Relaxed structures: Pbcn MgTe2O5(110) on P42/mnm TiO2(110)

1 cell of MgTe2O5(110) on 4 of TiO2(110), with [001] along [001]; the film is strained by +1.3% and −0.4% in the plane and −0.2% along its normal. The learned potential PET-MAD placed the film on the substrate, for up to three pairs of terminations. DFT then relaxed up to 6 Å on each side of the interface, with the rest of the substrate held and the rest of the film rigid, and the same atoms of each slab alone.

The interface (16 Mg, 176 O, 32 Te and 48 Ti atoms), relaxed in r2SCAN+rVV10:
272
Lattice="5.9148 0 0 0 12.9754 0 0 0 57.6" pbc="T T F"
O 0.01 6.484 6.886
O 2.968 6.484 6.886
O 0.01 12.972 6.886
O 2.968 12.972 6.886
Ti 1.497 0.003 7.948
Ti 4.454 0.003 7.948
Ti 1.497 6.491 7.948
Ti 4.454 6.491 7.948
O 1.484 2.026 8.014
O 4.441 2.026 8.014
O 1.485 4.46 8.02
O 4.442 4.46 8.02
O 1.484 8.514 8.014
O 4.441 8.514 8.014
O 1.485 10.948 8.02
O 4.442 10.948 8.02
Ti 0.004 3.245 8.342
Ti 2.961 3.245 8.342
Ti 0.004 9.732 8.342
Ti 2.961 9.732 8.342
O 0 0.003 9.425
O 2.958 0.003 9.425
O 0 6.491 9.425
O 2.958 6.491 9.425
O 0 3.242 10.139
O 2.957 3.242 10.139
O 0 9.73 10.139
O 2.957 9.73 10.139
Ti 0.012 -0.001 11.277
Ti 2.969 -0.001 11.277
Ti 0.012 6.487 11.277
Ti 2.969 6.487 11.277
O 1.478 1.298 11.386
O 4.436 1.298 11.386
O 1.478 5.187 11.385
O 4.435 5.187 11.385
O 1.478 7.786 11.386
O 4.436 7.786 11.386
O 1.478 11.675 11.385
O 4.435 11.675 11.385
Ti 1.478 3.243 11.497
Ti 4.436 3.243 11.497
Ti 1.478 9.731 11.497
Ti 4.436 9.731 11.497
O 0 3.244 12.673
O 2.957 3.244 12.673
O 0 9.732 12.673
O 2.957 9.732 12.673
O 0 0 13.377
O 2.957 0 13.377
O 0 6.488 13.377
O 2.957 6.488 13.377
Ti 1.479 0 14.647
Ti 4.436 0 14.647
O 1.479 1.974 14.647
O 4.436 1.974 14.647
Ti 0 3.244 14.647
Ti 2.957 3.244 14.647
O 1.479 4.514 14.647
O 4.436 4.514 14.647
Ti 1.479 6.488 14.647
Ti 4.436 6.488 14.647
O 1.479 8.462 14.647
O 4.436 8.462 14.647
Ti 0 9.732 14.647
Ti 2.957 9.732 14.647
O 1.479 11.001 14.647
O 4.436 11.001 14.647
O 0 0 15.917
O 2.957 0 15.917
O 0 6.488 15.917
O 2.957 6.488 15.917
O 0 3.244 16.621
O 2.957 3.244 16.621
O 0 9.732 16.621
O 2.957 9.732 16.621
Ti 0 0 17.891
Ti 2.957 0 17.891
O 1.479 1.27 17.891
O 4.436 1.27 17.891
Ti 1.479 3.244 17.891
Ti 4.436 3.244 17.891
O 1.479 5.218 17.891
O 4.436 5.218 17.891
Ti 0 6.488 17.891
Ti 2.957 6.488 17.891
O 1.479 7.758 17.891
O 4.436 7.758 17.891
Ti 1.479 9.732 17.891
Ti 4.436 9.732 17.891
O 1.479 11.705 17.891
O 4.436 11.705 17.891
O 0 3.244 19.161
O 2.957 3.244 19.161
O 0 9.732 19.161
O 2.957 9.732 19.161
O 0 0 19.864
O 2.957 0 19.864
O 0 6.488 19.864
O 2.957 6.488 19.864
Ti 1.448 6.491 21.028
Ti 1.447 12.972 21.027
O 1.481 1.96 21.11
O 4.442 1.959 21.111
Ti 0.006 3.237 21.142
O 1.472 4.531 21.147
O 1.479 8.447 21.108
O 4.44 8.449 21.113
Ti 5.912 9.725 21.142
O 1.472 11.022 21.148
O 4.449 11.017 21.149
Ti 4.33 0.004 21.173
Ti 2.961 3.239 21.211
O 4.45 4.531 21.15
Ti 4.328 6.485 21.174
Ti 2.962 9.727 21.21
O 0.007 0.057 22.398
O 0.004 6.544 22.397
O 2.983 0 22.466
O 2.973 6.488 22.461
O 0.008 3.18 23.081
O 2.972 3.183 23.074
O 0.012 9.668 23.082
O 2.96 9.671 23.074
Ti 0.023 0.022 24.172
Ti 0.012 6.509 24.171
Ti 4.495 3.211 24.439
O 1.427 5.233 24.409
Ti 1.454 9.7 24.436
O 4.52 11.72 24.417
Ti 1.46 3.194 24.468
O 4.51 5.242 24.465
Ti 2.969 6.384 24.544
Ti 4.489 9.681 24.472
O 1.436 11.729 24.46
Ti 2.977 12.872 24.538
O 1.512 1.213 24.556
O 4.452 1.207 24.631
O 1.494 7.694 24.626
O 4.434 7.701 24.559
O 0.009 3.226 25.587
O 2.983 3.381 25.554
O 0.022 9.712 25.587
O 2.957 9.867 25.554
O 2.91 6.182 26.583
O 3.032 12.669 26.584
Mg 2.914 4.155 27.338
Mg 3.032 10.645 27.338
Te 4.048 0.875 27.748
Te 1.898 7.366 27.75
O 2.839 2.225 27.937
O 3.112 8.713 27.937
O 1.088 4.302 28.123
O 4.858 10.791 28.124
O 3.939 4.485 29.02
O 2.006 10.972 29.02
O 3.548 0.139 29.417
O 2.396 6.625 29.417
Te 4.434 6.136 29.692
Te 1.512 12.623 29.692
Te 1.338 3.81 29.868
Te 4.608 10.299 29.868
O 0.053 2.335 30.107
O 5.894 8.824 30.108
O 0.24 5.187 30.537
O 5.707 11.674 30.538
Te 4.515 2.437 31.5
O 4.011 6.026 31.504
Te 1.432 8.926 31.502
O 1.935 12.514 31.504
O 4.848 0.823 32.353
O 1.098 7.311 32.353
Mg 5.887 5.593 32.5
Mg 0.06 12.08 32.502
O 5.522 3.528 32.651
O 0.429 10.017 32.655
O 2.561 2.098 32.941
O 3.385 8.585 32.941
Mg 2.974 0.053 33.155
Mg 2.971 6.54 33.155
O 1.782 4.88 33.3
O 4.163 11.367 33.299
Te 1.5 3.185 34.047
O 4.752 6.013 34.078
Te 4.441 9.673 34.051
O 1.194 12.503 34.08
O 3.428 0.498 35.199
O 2.523 6.993 35.198
O 2.939 3.456 35.406
O 3.002 9.946 35.406
Te 4.377 2.068 35.63
Te 1.563 8.554 35.632
Te 4.528 5.924 35.911
Te 1.421 12.413 35.913
O 0.054 4.54 36.134
O 5.894 11.027 36.133
O 0.467 1.004 36.343
O 5.483 7.491 36.342
O 4.153 1.982 37.464
Te 1.489 4.816 37.497
O 1.792 8.47 37.465
Te 4.459 11.301 37.495
O 1.207 3.119 38.241
O 4.738 9.607 38.244
Mg 0.02 1.458 38.388
Mg 0.012 7.947 38.391
O 0.429 5.9 38.604
O 5.522 12.386 38.6
O 3.385 4.468 38.89
O 2.561 10.957 38.89
Mg 2.971 2.423 39.104
Mg 2.974 8.912 39.104
O 1.782 0.763 39.249
O 4.163 7.25 39.248
O 4.752 1.896 40.027
Te 4.441 5.556 40
O 1.194 8.386 40.029
Te 1.5 12.043 39.996
O 2.523 2.876 41.146
O 3.428 9.357 41.148
O 3.002 5.829 41.355
O 2.939 12.315 41.355
Te 1.563 4.437 41.581
Te 4.377 10.926 41.579
Te 4.528 1.807 41.86
Te 1.421 8.296 41.862
O 0.054 0.423 42.083
O 5.894 6.91 42.082
O 5.483 3.374 42.291
O 0.467 9.863 42.292
Te 1.489 0.699 43.446
O 1.792 4.354 43.414
Te 4.459 7.184 43.444
O 4.153 10.841 43.413
O 4.738 5.49 44.193
O 1.207 11.977 44.19
Mg 0.012 3.83 44.339
Mg 0.02 10.316 44.337
O 5.522 8.269 44.549
O 0.429 1.783 44.553
O 3.385 0.351 44.839
O 2.561 6.84 44.839
O 4.12 3.088 45.131
Mg 2.974 4.795 45.053
O 1.825 9.576 45.13
Mg 2.971 11.282 45.053
Te 4.439 1.451 45.968
O 1.171 4.216 46.011
Te 1.501 7.938 45.965
O 4.775 10.702 46.012
O 3.353 5.236 47.034
O 2.596 11.726 47.032
O 2.984 1.665 47.32
O 2.949 8.151 47.327
Te 1.593 0.274 47.528
Te 4.346 6.767 47.528
Te 1.509 4.18 47.845
Te 4.437 10.668 47.845
O 5.749 2.992 48.175
O 0.204 9.489 48.178
O 0.69 5.806 48.293
O 5.25 12.297 48.294
O 1.812 0.1 49.346
O 4.131 6.592 49.346
Te 4.785 3.043 49.89
Te 1.159 9.533 49.896
Mg 5.898 6.205 50.123
Mg 0.045 12.693 50.125
O 5.373 1.476 50.661
O 5.864 4.329 50.704
O 0.571 7.963 50.657
O 0.075 10.818 50.705

The strained slab of Pbcn MgTe2O5(110) alone (16 Mg, 80 O and 32 Te atoms), relaxed in r2SCAN+rVV10:
128
Lattice="5.9148 0 0 0 12.9754 0 0 0 38.4" pbc="T T F"
O 3.513 2.37 7.31
O 2.87 6.022 7.253
O 2.437 8.858 7.31
O 3.079 12.51 7.253
Mg 2.931 4.14 7.826
Mg 3.018 10.628 7.827
Te 4.129 0.822 8.072
Te 1.82 7.31 8.072
O 1.175 3.755 8.629
O 4.774 10.244 8.632
O 3.672 4.554 9.646
O 2.274 11.042 9.646
O 3.17 0.855 9.772
O 2.78 7.345 9.772
Te 4.466 6.175 10.105
Te 1.481 12.663 10.106
Te 1.382 3.6 10.442
Te 4.566 10.089 10.444
O 0.009 2.207 10.638
O 0.022 8.696 10.641
O 0.384 5.123 10.918
O 5.566 11.611 10.92
O 4.117 6.137 11.929
O 1.832 12.625 11.93
Te 4.473 2.411 11.985
Te 1.476 8.9 11.987
O 4.794 0.785 12.823
O 1.154 7.273 12.823
Mg 5.911 5.579 12.918
Mg 0.038 12.066 12.921
O 5.523 3.509 13.104
O 0.43 9.999 13.108
O 2.562 2.08 13.394
O 3.386 8.567 13.394
Mg 2.975 0.035 13.608
Mg 2.972 6.522 13.608
O 1.783 4.862 13.753
O 4.164 11.348 13.752
Te 1.501 3.167 14.5
O 4.753 5.995 14.531
Te 4.442 9.655 14.503
O 1.195 12.485 14.532
O 3.429 0.48 15.652
O 2.524 6.975 15.65
O 2.94 3.438 15.859
O 3.002 9.928 15.859
Te 4.378 2.05 16.083
Te 1.564 8.536 16.084
Te 4.529 5.906 16.364
Te 1.422 12.395 16.366
O 0.054 4.522 16.587
O 5.895 11.009 16.585
O 0.468 0.986 16.796
O 5.484 7.473 16.794
O 4.154 1.964 17.917
Te 1.49 4.797 17.95
O 1.792 8.452 17.918
Te 4.46 11.283 17.947
O 1.208 3.101 18.694
O 4.739 9.588 18.697
Mg 0.021 1.44 18.841
Mg 0.013 7.929 18.843
O 0.43 5.882 19.057
O 5.523 12.368 19.052
O 3.386 4.45 19.342
O 2.562 10.939 19.343
Mg 2.972 2.405 19.557
Mg 2.975 8.893 19.557
O 1.783 0.745 19.702
O 4.164 7.231 19.701
Te 1.501 12.025 20.449
O 4.753 1.878 20.48
Te 4.442 5.538 20.452
O 1.195 8.368 20.481
O 2.524 2.858 21.599
O 3.429 9.339 21.601
O 3.002 5.811 21.808
O 2.94 12.296 21.808
Te 1.564 4.419 22.033
Te 4.378 10.908 22.032
Te 4.529 1.789 22.313
Te 1.422 8.278 22.314
O 0.054 0.405 22.536
O 5.895 6.892 22.534
O 5.484 3.356 22.743
O 0.468 9.845 22.745
Te 1.49 0.68 23.898
O 1.792 4.335 23.867
Te 4.46 7.166 23.896
O 4.154 10.822 23.866
O 4.739 5.471 24.646
O 1.208 11.959 24.643
Mg 0.013 3.812 24.792
Mg 0.021 10.298 24.79
O 0.43 1.765 25.006
O 5.523 8.251 25.001
O 3.386 0.333 25.291
O 2.562 6.822 25.292
Mg 2.975 4.777 25.506
Mg 2.972 11.264 25.506
O 4.121 3.07 25.584
O 1.826 9.557 25.583
Te 4.44 1.433 26.421
Te 1.502 7.92 26.418
O 1.172 4.198 26.464
O 4.776 10.684 26.465
O 3.354 5.218 27.486
O 2.597 11.708 27.485
O 2.985 1.647 27.773
O 2.95 8.133 27.78
Te 1.593 0.256 27.98
Te 4.347 6.749 27.98
Te 1.51 4.162 28.297
Te 4.438 10.65 28.298
O 5.75 2.974 28.628
O 0.205 9.471 28.631
O 0.69 5.788 28.746
O 5.251 12.279 28.746
O 1.813 0.082 29.798
O 4.132 6.574 29.799
Te 4.786 3.025 30.343
Te 1.16 9.515 30.348
Mg 5.899 6.187 30.576
Mg 0.046 12.675 30.578
O 5.374 1.458 31.113
O 0.572 7.944 31.11
O 5.865 4.311 31.157
O 0.076 10.8 31.157
